Relaxed crystal structures

SiAsS (P-1), relaxed in r2SCAN+rVV10:
{"group": "P-1", "cell": {"a": 4.389, "b": 5.85, "c": 6.056, "alpha": 66.55, "beta": 78.23, "gamma": 89.88}, "sites": [["Si", "2i", 0.0006, 0.2604, 0.4985], ["As", "2i", 0.402, 0.078, 0.3068], ["S", "2i", 0.1311, 0.3944, 0.7528]]}

SiSeS (Ima2), relaxed in r2SCAN+rVV10:
{"group": "Ima2", "cell": {"a": 5.67, "b": 9.738, "c": 5.743}, "sites": [["Si", "4a", 0, 0, 0], ["S", "4b", 0.25, 0.1116, 0.2051], ["Se", "4b", 0.25, 0.8722, 0.779]]}
